Relaxed surfaces of Cu2HgO4 (I41/a)

Miller indices refer to the conventional cell with roughly a = 5.8 Å, c = 9.6 Å. A slab's termination, or an adsorbate's site, needn't be the most stable one. Unless it was free, the lattice is the bulk crystal's, which may come from another functional.

A (411) slab (32 Cu, 16 Hg and 64 O atoms), relaxed in r2SCAN+U with the first 42 atoms held:
112
Lattice="10.2374 0 0 -0.5844 10.9712 0 0 0 25.031" pbc="T T F"
O 8.815 0.854 10.514
O 0.462 2.534 10.541
Cu 3.758 2.678 10.696
Cu 8.876 2.678 10.696
Cu 8.584 8.164 10.696
O 7.054 2.822 10.851
O 8.938 4.502 10.879
O -0.202 9.243 11.003
O 7.387 9.507 11.053
Hg 5.215 8.498 11.214
Cu 6.188 1.296 11.387
Hg 6.576 5.065 11.56
O 4.404 4.056 11.721
O 1.755 4.32 11.771
O 2.853 9.061 11.896
O 4.737 10.741 11.923
Cu 3.207 5.399 12.078
Cu 2.914 10.885 12.078
Cu 8.033 10.885 12.078
O 1.676 0.057 12.233
O 3.56 1.738 12.26
O 4.658 6.478 12.385
O 2.009 6.743 12.435
Hg -0.163 5.734 12.596
Cu 0.226 9.503 12.769
Hg 1.198 2.3 12.941
O 9.264 1.291 13.102
O 6.615 1.556 13.153
O 7.713 6.296 13.277
O 9.597 7.977 13.304
Cu 8.066 2.635 13.459
Cu 2.656 8.121 13.459
Cu 7.774 8.121 13.459
O 5.951 8.264 13.614
O 7.835 9.945 13.642
O 9.518 3.714 13.766
O 6.869 3.979 13.816
Hg 4.697 2.97 13.977
Cu 5.085 6.738 14.15
Hg 5.474 10.507 14.323
O 3.302 9.498 14.484
O 0.653 9.763 14.534
O 0.499 7.914 7.04
O 0.616 1.536 7.52
Hg 0.76 5.966 7.472
O 8.083 1.776 7.632
Cu 9.025 8.193 7.703
O 8.455 6.458 7.775
O 9.467 9.933 7.785
Hg 2.446 2.427 7.883
Cu 9.561 2.802 7.907
Cu 1.049 9.632 7.989
O 5.093 10.199 8.01
O 0.67 4.04 8.245
O 7.339 8.633 8.168
Hg 7.275 10.772 8.222
O 8.308 4.075 8.297
Hg 6.339 3.151 8.518
Cu 6.532 7.039 8.535
Cu 4.478 8.563 8.459
O 5.686 5.405 8.697
O 2.759 9.621 8.664
O 3.959 3.54 8.986
Cu 4.447 0.094 9.052
Cu 3.944 5.416 9.163
Cu 8.847 5.49 9.313
O 2.155 5.59 9.544
O 3.918 7.197 9.489
O 5.725 1.234 9.598
Hg 0.808 0.312 9.832
O 3.125 1.133 9.819
Cu 1.232 4.123 10.048
O 9.73 6.839 10.216
Hg 1.693 7.82 10.257
O 7.067 7.099 10.493
O 4.202 5.167 14.578
O 2.326 3.509 14.721
Cu 2.404 5.357 14.838
Cu 2.109 10.831 14.799
Cu 7.52 5.382 14.859
O 0.589 5.59 14.952
O 2.551 7.163 15.002
O 4.162 0.964 15.087
O 1.443 1.166 15.12
Hg 9.586 0.258 15.376
Cu 9.938 4.122 15.533
O 8.235 6.874 15.745
Hg 0.071 7.798 15.838
O 5.613 6.74 15.902
O 7.461 0.808 16.058
O 9.182 2.609 16.139
Cu 2.094 2.444 16.218
Cu 7.393 2.624 16.35
O 7.264 4.445 16.449
Cu 6.898 7.88 16.434
O 5.617 2.562 16.717
O 7.912 9.382 16.764
Cu 4.782 0.962 16.873
Hg 5.024 4.738 17.032
Cu 6.319 10.351 17.015
Hg 3.555 8.129 17.059
O 1.401 8.768 17.291
O 2.917 3.548 17.375
O 0.1 4.614 17.418
O 5.654 8.748 17.438
O 3.413 10.436 17.501
Cu 1.926 5.018 17.619
Cu 1.601 10.543 17.556
O 0.59 0.475 17.719
O 0.321 5.925 17.736
O 1.634 1.355 17.8
O 3.417 6.023 17.807

A (312) slab (28 Cu, 14 Hg and 56 O atoms), relaxed in r2SCAN+U with the first 38 atoms held:
98
Lattice="6.2023 0 0 1.7093 14.7408 0 0 0 26.0146" pbc="T T F"
O 4.17 6.553 10.72
O 3.139 12.244 10.725
O 3.444 9.09 11.078
O 5.33 10.77 11.072
Cu 0.855 5.12 11.441
Hg 1.496 10.648 11.441
Cu 4.81 12.491 11.441
Hg 1.923 14.333 11.441
O 4.467 1.151 11.804
O 4.291 14.212 11.809
O 3.742 3.688 12.161
O 6.482 12.738 12.156
Cu 2.192 2.715 12.289
Cu 5.293 2.715 12.289
O 0.641 1.743 12.417
O 5.813 7.434 12.423
O 6.118 4.28 12.775
O 1.801 5.959 12.769
Cu 3.528 0.31 13.138
Hg 4.169 5.838 13.138
Cu 1.282 7.68 13.138
Hg 4.597 9.523 13.138
O 6.965 9.402 13.506
O 2.648 11.081 13.501
O 2.953 7.927 13.853
O 1.923 13.618 13.859
Cu 3.474 12.646 13.986
Cu 6.575 12.646 13.986
O 2.285 2.623 14.12
O 5.025 11.673 14.114
O 4.475 1.149 14.467
O 4.299 14.21 14.472
Hg 0.641 1.028 14.835
Cu 3.956 2.87 14.835
Hg 1.068 4.713 14.835
Cu 1.709 10.241 14.835
O 3.437 4.591 15.203
O 5.322 6.271 15.198
O 3.648 2.294 6.678
O 2.941 4.929 6.727
Cu 5.166 3.001 7.141
O 0.517 3.927 7.122
Cu 2.186 3.168 7.189
O 1.909 7.554 7.417
O 3.835 5.521 7.573
Hg 6.739 5.916 7.858
Cu 3.613 7.428 8.061
Hg 7.208 9.401 8.089
O 1.551 1.614 8.278
O 3.427 9.203 8.403
O 5.412 10.783 8.39
Cu 0.322 0.275 8.554
O 5.402 7.484 8.693
O 4.596 13.378 8.686
O 5.148 2.361 8.843
O 1.533 11.545 8.759
Cu 6.153 12.423 8.805
Cu 3.057 12.493 8.884
O 6.929 14.024 9.323
Cu 0.64 2.743 9.489
Hg 3.393 0.75 9.599
Cu 4.407 9.952 9.72
Hg 3.799 4.424 9.894
O 1.805 5.934 10.096
O 6.083 4.239 10.191
O 2.219 2.786 10.422
O 1.045 8.481 10.461
Cu 2.605 7.521 10.589
Cu 5.694 7.506 10.561
O 4.658 8.8 15.424
O 5.66 3.112 15.494
Cu 6.195 7.818 15.656
Cu 3.125 7.863 15.691
O 1.564 6.879 15.845
O 6.55 12.408 15.842
O 6.969 9.393 16.134
O 2.666 11.11 16.217
Hg 4.923 10.926 16.4
Cu 4.377 5.399 16.552
Hg 5.363 14.577 16.649
Cu 1.877 12.689 16.776
O 1.985 1.386 16.861
Cu 5.792 2.853 17.363
Cu 2.707 2.958 17.461
O 1.11 3.802 17.457
O 3.379 13.46 17.458
Cu 0.656 0.392 17.569
O 4.257 2.009 17.605
O 3.46 7.988 17.551
O 7.186 13.991 17.702
O 3.399 4.595 17.908
O 5.366 6.09 17.874
Hg 1.63 5.921 18.248
Cu 5.231 7.864 18.214
Hg 1.979 9.409 18.222
O 5.277 9.779 18.504
O 6.885 7.684 18.922
O 6.361 10.352 19.057

A (305) slab (32 Cu, 16 Hg and 64 O atoms), relaxed in r2SCAN+U with the first 42 atoms held:
112
Lattice="5.7592 0 0 -2.8796 20.1064 0 0 0 24.8303" pbc="T T F"
Cu 0 1.203 10.42
Cu 2.88 1.203 10.42
Cu -1.44 11.257 10.42
Hg 1.44 9.409 10.587
O 0.659 15.335 10.666
O 3.01 16.579 10.81
O 0.659 19.708 11.026
O -0.13 2.917 11.06
Cu 1.44 3.867 11.09
O 3.01 4.817 11.12
O -0.659 8.132 11.154
O 2.749 11.262 11.37
O -0.659 12.505 11.514
Hg -1.44 18.431 11.592
Cu 0 6.531 11.76
Cu 2.88 6.531 11.76
Cu 1.44 16.584 11.76
Hg -1.44 14.737 11.927
O 0.659 0.557 12.006
O 3.01 1.8 12.15
O 0.659 4.929 12.366
O 2.749 8.245 12.4
Cu 4.319 9.194 12.43
O 0.13 10.144 12.46
O 2.22 13.46 12.494
O -0.13 16.589 12.71
Hg 4.319 3.652 12.932
O 2.22 17.832 12.854
Cu 1.44 1.805 13.1
Cu 0 11.858 13.1
Cu 2.88 11.858 13.1
O 3.539 5.884 13.346
Hg 1.44 20.064 13.267
O 0.13 7.127 13.49
O 3.539 10.256 13.706
O -0.13 13.572 13.74
Cu 1.44 14.522 13.77
O 3.01 15.472 13.8
O -0.659 18.787 13.834
O -0.13 1.81 14.05
O 2.22 3.053 14.194
Hg 1.44 8.98 14.272
O 2.587 9.677 6.588
O 1.966 0.782 7.203
O -0.92 11.95 7.238
Cu 2.125 8.135 7.317
O -2.019 15.774 7.347
O -0.889 16.5 7.437
Hg 1.163 2.704 7.575
Cu 2.987 10.974 7.696
O 2.567 6.412 7.762
Cu -0.086 10.471 7.833
Hg -1.579 18.927 7.939
O 0.428 4.575 8.003
Cu 3.498 1.079 8.115
O 0.456 8.739 8.085
Cu -1.349 13.372 8.4
O 0.249 14.226 8.406
O 2.307 17.681 8.397
O 2.831 12.506 8.565
O 4.993 1.752 8.823
Cu 1.329 5.948 8.995
Hg 4.273 7.714 8.974
Cu 0.067 15.95 9.002
Cu 3.03 16.113 9.04
Hg 4.334 4.073 9.344
O 3.452 10.01 9.292
O 0.168 11.134 9.523
O -0.1 17.73 9.55
O -2.064 14.515 9.628
Cu 1.46 18.679 9.702
O 2.273 2.813 9.808
O -2.728 19.594 9.854
O -0.184 5.924 10.03
O 2.165 7.155 10.162
Hg 1.445 13.163 10.218
Cu 4.327 7.156 14.422
Cu -0.085 17.16 14.431
Cu 2.894 17.174 14.428
Hg 1.451 5.272 14.728
O 0.607 11.224 14.696
O 2.888 12.455 14.852
O 0.629 15.622 15.015
O 2.749 18.891 14.996
O 5.11 3.963 15.241
Cu -1.452 19.819 15.153
O 2.99 0.66 15.313
O 2.699 7.18 15.321
O -0.481 8.384 15.452
Hg -1.523 14.241 15.649
Cu -0.104 2.306 15.811
Cu 2.873 2.452 15.838
Cu 1.274 12.53 15.78
O -2.137 16.582 16.027
O 2.486 9.577 16.336
Hg 4.187 10.854 16.307
O 2.758 4.181 16.415
O 0.563 0.705 16.456
Cu 4.353 5.059 16.497
O 0.195 5.955 16.539
O -0.334 12.561 16.654
Cu -0.683 17.328 16.74
O 2.155 13.828 16.849
Cu 3.072 7.994 16.928
Hg 1.665 19.547 16.956
Cu -0.417 7.524 17.137
Hg 1.561 15.711 17.292
O 3.826 1.932 17.407
O 4.954 2.65 17.506
O 3.805 6.435 17.663
O 0.841 17.678 17.65
O 4.41 8.873 17.89

A (411) slab (32 Cu, 16 Hg and 64 O atoms), relaxed in r2SCAN+U with the first 43 atoms held:
112
Lattice="10.2374 0 0 -0.5844 10.9712 0 0 0 25.0193" pbc="T T F"
O 0.98 8.063 10.369
Cu 9.686 2.721 10.524
Cu 4.275 8.207 10.524
Cu 9.394 8.207 10.524
O 7.571 8.351 10.679
O 9.455 10.031 10.706
O 0.9 3.8 10.83
O 8.489 4.065 10.881
Hg 6.317 3.056 11.042
Cu 6.705 6.825 11.214
Hg 7.094 10.593 11.387
O 4.922 9.584 11.548
O 2.273 9.849 11.599
O 3.955 3.618 11.723
O 5.839 5.299 11.75
Cu 4.017 5.442 11.905
Cu 9.135 5.442 11.905
Cu 3.724 10.928 11.905
O 2.194 5.586 12.06
O 4.078 7.267 12.087
O 5.76 1.036 12.212
O 3.111 1.301 12.262
Hg 0.939 0.292 12.423
Cu 1.328 4.06 12.596
Hg 1.716 7.829 12.769
O 9.782 6.82 12.93
O 7.133 7.085 12.98
O 8.815 0.854 13.105
O 0.462 2.534 13.132
Cu 3.758 2.678 13.287
Cu 8.876 2.678 13.287
Cu 8.584 8.164 13.287
O 7.054 2.822 13.442
O 8.938 4.502 13.469
O -0.202 9.243 13.593
O 7.387 9.507 13.644
Hg 5.215 8.498 13.805
Cu 6.188 1.296 13.977
Hg 6.576 5.065 14.15
O 4.404 4.056 14.311
O 1.755 4.32 14.362
O 2.853 9.061 14.486
O 4.737 10.741 14.513
O -0.019 4.589 7.302
O 1.427 6.728 7.424
O 8.595 7.253 7.47
Cu 10.074 2.823 7.619
Cu 1.752 4.798 7.581
O 9.676 1.047 7.693
O 1.667 2.959 7.697
O 5.966 4.79 7.703
Hg 3.102 7.978 7.673
O 8.271 3.084 7.802
Cu -0.042 8.127 7.793
Hg 8.129 5.275 7.963
O 1.273 9.356 8.094
O 9.053 9.529 8.101
Cu 5.517 3.137 8.258
O 3.486 4.583 8.276
Hg 7.001 8.65 8.326
Cu 7.695 1.485 8.394
O 6.332 10.83 8.692
Cu 4.834 5.721 8.782
O 4.565 9.061 8.833
Cu 4.526 10.917 9.007
Cu 10.136 0.007 9.114
O 3.315 0.087 9.278
O 5.076 1.753 9.314
O 6.264 6.673 9.414
Hg 2.743 2.319 9.747
O 3.609 6.712 9.703
Cu 1.797 9.607 9.838
Hg 1.362 5.863 9.89
O 0.593 1.36 10.136
O 8.149 1.698 10.326
O 9.311 6.381 10.34
Cu 2.899 10.874 14.648
Cu 3.215 5.387 14.701
Cu 8.052 10.934 14.662
O 1.67 -0.001 14.828
O 3.547 1.716 14.815
O 2.01 6.736 15.002
Hg -0.067 5.787 15.113
O 4.628 6.526 15.069
Cu 0.29 9.388 15.348
O 9.314 1.441 15.558
O 6.621 1.623 15.781
Hg 1.411 2.457 15.79
O 9.528 7.901 15.9
Cu 8.098 2.72 15.973
Cu 2.642 8.07 16.067
O 6.94 4.077 16.283
O 6.005 8.42 16.265
O 7.859 10.125 16.345
Cu 7.808 8.277 16.426
O 9.457 3.862 16.463
Hg 4.876 2.789 16.625
Cu 5.54 6.684 16.672
Hg 5.315 10.435 16.881
Cu 8.324 5.22 16.95
O 2.954 3.567 17.143
O 0.891 9.517 17.076
O 3.351 9.319 17.177
O 7.373 6.706 17.306
Cu 2.23 10.728 17.392
Hg 10.011 0.163 17.451
O 4.871 5.237 17.481
Cu 3.075 5.309 17.48
O 4.348 0.782 17.603
O 1.397 6.042 17.642
O 1.602 1.115 17.72
O 2.334 7.033 17.698

A (123) slab (24 Cu, 12 Hg and 48 O atoms), relaxed in r2SCAN+U with the first 31 atoms held:
84
Lattice="6.2023 0 0 -2.6738 12.5973 0 0 0 26.933" pbc="T T F"
Hg 0.641 4.085 11.232
Cu 0.855 9.397 11.481
Hg 3.742 2.111 11.729
O 2.285 5.747 11.779
O -0.092 1.773 11.919
O -0.084 7.877 11.9
O -2.032 10.941 11.913
Cu 3.956 5.447 12.474
Cu -0.482 11.746 12.474
Cu 2.619 11.746 12.474
O 1.793 3.018 13.047
O 1.801 9.122 13.028
O 1.068 12.551 13.034
O -0.575 5.148 13.168
Hg 4.169 8.784 13.218
Cu 0.855 1.498 13.466
Hg 1.068 6.809 13.715
O -0.389 10.445 13.764
O 4.17 3.042 13.899
O 3.437 6.471 13.905
O 3.444 12.575 13.886
Cu -0.482 3.847 14.459
Cu 2.619 3.847 14.459
Cu 1.282 10.146 14.459
O 1.801 1.223 15.014
O 1.068 4.652 15.02
O -0.88 7.716 15.033
Hg 4.169 0.885 15.204
O 2.953 9.846 15.154
Cu 4.383 6.196 15.452
Hg -1.606 11.508 15.701
O 0.328 7.385 7.086
O 0.854 1.383 7.186
Hg -0.506 5.566 7.392
O 4.333 4.005 7.688
Cu -2.598 12.519 7.769
O 3.398 1.494 7.933
O 2.6 11.095 8.123
Cu 1.828 2.307 8.416
Cu 4.916 2.393 8.485
Cu 0.455 8.404 8.506
O 0.302 3.166 9.002
Hg 0.757 11.963 9.128
O 4.275 6.231 9.249
O 2.091 8.283 9.209
O -1.488 12.252 9.174
Cu 3.776 4.524 9.45
O 5.115 1.01 9.691
Hg 3.676 9.937 9.727
O 2.665 3.133 9.807
O -0.066 9.599 9.808
O 0.597 6.185 9.977
Cu 0.527 0.765 10.503
Cu -0.937 7.04 10.529
Cu 2.181 6.998 10.465
O 3.72 7.919 11.029
O 4.433 4.337 11.148
O 1.763 10.922 11.082
O 2.148 0.497 11.26
O -0.365 2.495 15.669
O 0.779 11.243 15.794
O 3.468 4.67 15.868
O 1.472 7.695 15.892
Cu -0.059 8.568 16.413
Cu 1.272 2.351 16.452
Cu 2.999 8.566 16.46
O -1.617 9.373 16.984
O 2.599 12.46 17.024
Hg 1.495 5.552 17.201
O -0.989 6.008 17.167
O 2.899 2.111 17.256
Cu 1.458 11.094 17.477
Hg 4.68 3.557 17.579
O 2.996 7.238 17.731
O 0.926 9.399 17.699
O 0.753 3.532 17.797
O -1.2 12.523 18.069
Cu -0.091 0.767 18.371
Cu -1.537 7.241 18.417
Cu 3.076 0.719 18.452
O 4.635 1.567 18.951
O 0.932 11.673 19.235
Hg -0.52 10.136 19.492
O -1.35 8.302 19.811

A (111) slab (24 Cu, 12 Hg and 48 O atoms), relaxed in r2SCAN+U with the first 33 atoms held:
84
Lattice="8.1447 0 0 -4.0724 10.2041 0 0 0 25.8983" pbc="T T F"
O 4.716 5.546 10.804
Cu 6.109 2.145 11.043
Cu 4.072 7.247 11.043
O 3.428 8.948 11.282
O -0.46 1.261 11.36
Hg -1.018 5.768 11.51
O 1.392 5.1 11.828
O -2.496 7.617 11.906
O 2.496 0.962 12.047
Cu 4.072 4.289 11.976
Cu -2.036 9.391 11.976
O 6.752 3.479 12.125
Hg 1.018 2.811 12.443
O 0.46 7.318 12.593
O 0.644 9.835 12.671
Cu 4.072 1.332 12.91
Cu 2.036 6.434 12.91
O 3.428 3.033 13.149
O 3.613 5.55 13.227
Hg 3.054 10.058 13.377
O -2.68 9.39 13.695
O 5.649 1.702 13.773
Cu 6.109 3.477 13.843
Cu 0 8.579 13.843
O -1.576 5.251 13.914
O 2.68 7.768 13.992
Hg 5.09 7.1 14.31
O 0.46 1.404 14.459
O 0.644 3.921 14.538
Cu 2.036 0.519 14.777
Cu 0 5.622 14.777
O -0.644 7.323 15.016
O -0.46 9.839 15.094
O 1.392 7.364 7.206
Hg 3.397 7.158 7.621
Cu 0.598 8.975 7.645
O 4.11 0.481 7.811
O 5.392 6.778 7.983
Cu 5.47 1.484 8.284
O 6.578 2.89 8.277
O 2.097 5.053 8.269
Cu 0.617 6.134 8.336
Hg 5.495 4.726 8.781
O 0.536 1.32 8.89
O 4.478 8.964 8.874
O -0.36 7.527 9.041
Cu 0.074 3.073 9.131
Cu -2.076 8.141 9.07
O -0.324 4.896 9.348
Hg 2.86 1.434 9.622
O 5.622 0.761 9.936
Cu 8.082 0.037 10.068
O 1.616 3.27 10.083
Cu 2.031 5.066 10.109
O 2.486 6.862 10.196
O -1.406 9.398 10.242
Hg 1.013 8.685 10.636
O 4.531 3.023 10.692
Hg 3.057 4.158 15.373
O 1.596 6.047 15.531
O 5.461 3.454 15.587
Cu 0.024 2.672 15.724
Cu 1.978 7.834 15.666
O 2.792 1.811 15.824
O 2.56 9.591 15.783
Hg 5.162 1.287 16.257
O 4.484 5.67 16.408
O 4.695 8.136 16.49
Cu 6.099 4.819 16.691
Cu 4.133 9.866 16.719
O -0.495 3.952 16.927
O -0.298 1.441 17.063
Hg -1.142 8.406 17.126
O 1.113 7.876 17.294
Cu 1.832 1.78 17.422
O 2.135 3.517 17.417
Cu 3.849 6.921 17.587
O -2.432 10.188 17.558
O -1.209 6.117 17.706
Hg 0.884 5.515 17.955
O 4.726 0.155 18.05
Cu 1.88 9.155 18.295
O 2.835 5.816 18.612
O 3.299 8.198 18.739

A (111) slab (24 Cu, 12 Hg and 48 O atoms), relaxed in r2SCAN+U with the first 33 atoms held:
84
Lattice="8.1447 0 0 -4.0724 10.2041 0 0 0 25.8983" pbc="T T F"
O 4.716 5.546 10.804
Cu 6.109 2.145 11.043
Cu 4.072 7.247 11.043
O 3.428 8.948 11.282
O -0.46 1.261 11.36
Hg -1.018 5.768 11.51
O 1.392 5.1 11.828
O -2.496 7.617 11.906
O 2.496 0.962 12.047
Cu 4.072 4.289 11.976
Cu -2.036 9.391 11.976
O 6.752 3.479 12.125
Hg 1.018 2.811 12.443
O 0.46 7.318 12.593
O 0.644 9.835 12.671
Cu 4.072 1.332 12.91
Cu 2.036 6.434 12.91
O 3.428 3.033 13.149
O 3.613 5.55 13.227
Hg 3.054 10.058 13.377
O -2.68 9.39 13.695
O 5.649 1.702 13.773
Cu 6.109 3.477 13.843
Cu 0 8.579 13.843
O -1.576 5.251 13.914
O 2.68 7.768 13.992
Hg 5.09 7.1 14.31
O 0.46 1.404 14.459
O 0.644 3.921 14.538
Cu 2.036 0.519 14.777
Cu 0 5.622 14.777
O -0.644 7.323 15.016
O -0.46 9.839 15.094
O 1.42 7.355 7.178
Hg 3.418 7.151 7.606
Cu 0.585 8.949 7.657
O 4.105 0.464 7.797
O 5.404 6.775 7.983
Cu 5.475 1.476 8.272
O 6.583 2.892 8.273
O 2.102 5.044 8.27
Cu 0.635 6.134 8.316
Hg 5.495 4.716 8.788
O 0.54 1.324 8.894
O -0.336 7.577 8.944
O 4.481 8.961 8.883
Cu 0.078 3.079 9.13
Cu -2.067 8.148 9.058
O -0.317 4.914 9.338
Hg 2.874 1.433 9.612
O 5.599 0.762 9.948
Cu 8.086 0.038 10.071
O 1.619 3.269 10.085
Cu 2.031 5.065 10.11
O 2.483 6.863 10.195
O -1.394 9.392 10.246
Hg 1.027 8.694 10.643
O 4.531 3.025 10.694
Hg 3.093 4.149 15.329
O 1.595 6.035 15.541
O 5.489 3.459 15.602
Cu 0.034 2.662 15.729
Cu 1.977 7.826 15.667
O 2.792 1.823 15.807
O 2.549 9.586 15.768
Hg 5.158 1.288 16.26
O 4.466 5.648 16.457
O 4.656 8.106 16.456
Cu 6.099 4.848 16.71
Cu 4.131 9.839 16.696
O -0.304 1.409 17.036
O -0.509 3.927 16.985
Hg -1.159 8.343 17.169
O 1.127 7.862 17.287
Cu 1.863 1.74 17.423
O 2.23 3.472 17.516
O -2.421 10.144 17.523
Cu 3.801 6.934 17.604
O -1.192 6.142 17.712
Hg 0.959 5.2 17.864
O 4.677 0.167 18.047
Cu 1.839 9.174 18.275
O 2.754 5.889 18.651
O 3.302 8.291 18.691

A (123) slab (24 Cu, 12 Hg and 48 O atoms), relaxed in r2SCAN+U with the first 32 atoms held:
84
Lattice="6.2023 0 0 -2.6738 12.5973 0 0 0 26.0618" pbc="T T F"
O 4.475 4.423 11.042
O 3.742 7.852 11.048
O 1.793 10.917 11.061
O 2.098 0.45 11.183
Hg 0.641 4.085 11.232
Cu 0.855 9.397 11.481
Hg 3.742 2.111 11.729
O 2.285 5.747 11.779
O -0.092 1.773 11.919
O -0.084 7.877 11.9
O -2.032 10.941 11.913
Cu 3.956 5.447 12.474
Cu -0.482 11.746 12.474
Cu 2.619 11.746 12.474
O 1.793 3.018 13.047
O 1.801 9.122 13.028
O 1.068 12.551 13.034
O -0.575 5.148 13.168
Hg 4.169 8.784 13.218
Cu 0.855 1.498 13.466
Hg 1.068 6.809 13.715
O -0.389 10.445 13.764
O 4.17 3.042 13.899
O 3.437 6.471 13.905
O 3.444 12.575 13.886
Cu -0.482 3.847 14.459
Cu 2.619 3.847 14.459
Cu 1.282 10.146 14.459
O 1.801 1.223 15.014
O 1.068 4.652 15.02
O -0.88 7.716 15.033
O 2.953 9.846 15.154
O 0.792 1.416 7.099
O 4.322 3.862 7.192
O 1.064 7.259 7.21
Hg 3.189 7.666 7.405
O 3.187 4.452 7.636
Cu 3.511 12.573 7.703
Hg 0.389 5.341 7.804
O -1.318 8.792 7.787
O 3.263 1.484 7.954
O 2.459 11.195 8.059
Cu 1.719 2.381 8.349
Cu 4.788 2.42 8.334
Cu 0.351 8.472 8.518
O 0.176 3.387 8.665
O 4.439 6.21 9.08
O -1.594 12.339 9.111
Hg 0.698 12.003 9.16
O 1.965 8.426 9.37
Cu 3.594 4.647 9.461
O 5.053 1.198 9.724
Hg 3.743 10.007 9.659
O 2.488 3.213 9.828
O -0.136 9.659 9.883
O 0.631 6.209 10.03
Cu 0.469 0.807 10.474
Cu -0.927 7.031 10.502
Cu 2.172 7.052 10.541
Hg 4.226 0.904 15.154
Cu 4.424 6.162 15.446
O -0.329 2.533 15.725
O 1.376 7.9 15.739
O 3.5 4.655 15.835
O 0.683 11.263 15.818
Hg -1.616 11.55 15.827
Cu 1.368 2.365 16.383
Cu 2.867 8.545 16.47
Cu -0.125 8.605 16.453
O 3.112 2.092 16.899
O -0.876 5.79 17.109
O 2.772 12.312 17.135
O -1.744 9.118 17.261
Cu 1.619 10.942 17.359
Hg 1.707 5.393 17.454
Hg 4.82 3.716 17.671
O 1.009 3.445 17.831
O 2.739 7.203 17.784
O 0.778 9.443 17.785
Cu 4.61 7.296 17.919
O 1.634 0.228 18.221
Cu -0.02 0.933 18.387
Cu 3.118 1.138 18.421
O 4.695 1.854 18.931

A (215) slab (28 Cu, 14 Hg and 56 O atoms), relaxed in r2SCAN+U with the first 41 atoms held:
98
Lattice="10.2374 0 0 -2.1377 10.0118 0 0 0 26.3275" pbc="T T F"
O 7.273 2.099 11.03
Hg 3.628 5.347 11.082
O 9.044 4.577 11.163
O 2.447 3.134 11.338
Cu 1.328 0.582 11.65
Cu 6.446 0.582 11.65
Cu 0.259 5.588 11.65
O 5.253 7.201 11.612
O 5.502 3.975 11.688
O 8.308 8.042 11.961
O 1.711 6.599 12.137
Hg 7.127 5.829 12.218
O 3.482 9.077 12.269
Cu 6.998 9.247 12.407
O 0.276 9.417 12.544
Hg 9.006 2.653 12.596
O 4.185 1.883 12.676
O 7.825 0.44 12.852
O 0.393 4.507 13.126
O 0.642 1.281 13.202
Cu 5.637 2.894 13.164
Cu -0.551 7.9 13.164
Cu 4.568 7.9 13.164
O 3.448 5.348 13.475
Hg 2.267 3.135 13.731
O 7.088 3.905 13.651
O 8.86 6.383 13.783
Cu 2.138 6.553 13.921
O 5.653 6.722 14.058
Hg 2.008 9.97 14.11
O 7.424 9.201 14.19
O 0.827 7.758 14.366
O 5.771 1.813 14.639
Cu 0.777 0.2 14.678
Cu -0.292 5.206 14.678
Cu 4.827 5.206 14.678
O 3.882 8.599 14.716
O 8.826 2.654 14.989
Hg 7.645 0.441 15.245
O 2.229 1.211 15.165
O 4 3.689 15.297
O 6.959 5.192 7.546
O -1.036 6.084 8.087
O 0.207 0.108 8.186
Cu 8.366 4.452 8.346
O 6.167 7.704 8.293
Hg 8.488 8.039 8.419
Cu 5.668 5.917 8.52
O -0.077 3.745 8.606
O 7.435 2.909 8.672
Cu 1.714 0.883 8.794
Cu 0.414 5.531 8.988
O 3.128 1.85 9.149
Hg 8.751 1.231 9.212
O 5.143 4.344 9.226
O 4.289 6.759 9.365
O 1.924 4.832 9.611
Cu 5.503 7.944 9.99
Cu 1.115 3.293 10.087
Cu 6.329 3.33 10.115
O 0.308 6.875 10.209
O -0.152 9.779 10.157
O 5.028 0.645 10.464
O 6.541 9.322 10.589
O 0.271 1.786 10.725
Hg 1.78 8.551 10.755
Cu 3.734 1.893 10.872
Cu 7.502 3.819 15.472
O 0.782 4 15.558
Hg 7.321 7.248 15.665
O 2.668 6.549 15.782
O 6.212 5.039 15.867
Cu -0.013 2.476 16.199
Cu 4.964 2.539 16.226
O -1.102 5.919 16.174
O -1.181 9.143 16.218
Cu 4.027 7.746 16.277
O 5.643 8.577 16.507
O 9.349 0.991 16.827
Hg 0.766 7.584 16.889
Cu 2.551 0.97 16.98
O 5.877 1.284 17.113
O 1.632 9.595 17.099
Hg 2.44 4.503 17.221
O 1.37 2.265 17.39
O 7.997 3.738 17.375
Cu -0.769 4.828 17.616
Cu 7.911 9.485 17.577
O 4.311 3.367 17.798
Cu 3.298 9.721 17.906
O 0.727 5.692 18.044
Hg 5.344 5.105 18.212
O 3.779 7.844 18.167
Hg 7.718 1.853 18.358
O 6.361 6.747 18.658
Cu 5.534 8.369 18.749
O 4.719 10.007 19.038
O 7.128 9.161 19.108
